Relaxed surfaces of Cd2MnSnO6 (R3)

Miller indices refer to the conventional cell with roughly a = 5.3 Å, c = 14.9 Å. A slab's termination, or an adsorbate's site, needn't be the most stable one. Unless it was free, the lattice is the bulk crystal's, which may come from another functional.

A (0001) slab (12 Cd, 6 Mn, 36 O and 6 Sn atoms), relaxed in r2SCAN with the first 20 atoms held:
60
Lattice="5.3009 0 0 0 9.1814 0 0 0 28.3083" pbc="T T F"
Cd 0 3.06 12.157
Cd 2.65 7.651 12.157
O 3.785 0.105 13.089
O 0.849 1.26 13.089
O 3.317 3.225 13.089
O 1.135 4.696 13.089
O 3.499 5.851 13.089
O 0.667 7.816 13.089
Sn 2.65 1.53 14.014
Sn 0 6.121 14.014
Mn 0 0 14.298
Mn 2.65 4.591 14.298
O 1.606 0.234 15.291
O 4.296 1.274 15.291
O 2.05 3.083 15.291
O 4.256 4.824 15.291
O 1.645 5.864 15.291
O 4.7 7.674 15.291
Cd 0 3.06 16.151
Cd 2.65 7.651 16.151
Cd 5.299 0.001 7.663
Cd 2.649 4.592 7.663
O 3.246 0.129 8.062
O 1.136 1.716 8.063
O 3.565 2.75 8.064
O 0.595 4.719 8.062
O 3.786 6.306 8.063
O 0.915 7.341 8.064
Sn 5.3 3.062 9.075
Sn 2.65 7.652 9.075
Mn 2.65 1.531 9.22
Mn 5.3 6.122 9.22
O 2.012 0.046 10.278
O 4.257 1.721 10.278
O 1.683 2.828 10.277
O 4.662 4.636 10.278
O 1.606 6.311 10.278
O 4.334 7.418 10.277
Cd 0 0.001 11.216
Cd 2.65 4.591 11.216
Cd 2.651 1.53 17.124
Cd 0 6.121 17.124
O 0.673 1.67 18.064
O 3.761 3.174 18.064
O 0.869 4.338 18.065
O 3.323 6.261 18.064
O 1.11 7.764 18.064
O 3.519 8.929 18.065
Sn 0.001 0 19.086
Sn 2.652 4.591 19.086
Mn 0.001 3.061 19.229
Mn 2.651 7.652 19.229
O 4.722 1.602 20.259
O 1.555 3.287 20.258
O 4.33 4.293 20.258
O 2.072 6.193 20.259
O 4.206 7.877 20.258
O 1.68 8.884 20.258
Cd 2.652 1.531 20.647
Cd 0.002 6.121 20.647
